Relaxed surfaces of Ta2B2Ge (Pmmn)

Miller indices refer to the conventional cell with roughly a = 3.3 Å, b = 3.2 Å, c = 11.5 Å. A slab's termination, or an adsorbate's site, needn't be the most stable one. Unless it was free, the lattice is the bulk crystal's, which may come from another functional.

A (001) slab (4 B, 2 Ge and 4 Ta atoms), relaxed in r2SCAN:
10
Lattice="3.1779 0 0 0 3.3012 0 0 0 24.7819" pbc="T T F"
Ge 0.794 2.476 7.414
Ta 2.383 0.825 8.979
B 0.794 2.476 9.74
B 2.383 2.476 10.738
Ta 0.794 0.825 11.48
Ta 2.383 2.476 13.302
B 0.794 0.825 14.044
B 2.383 0.825 15.042
Ta 0.794 2.476 15.802
Ge 2.383 0.825 17.368
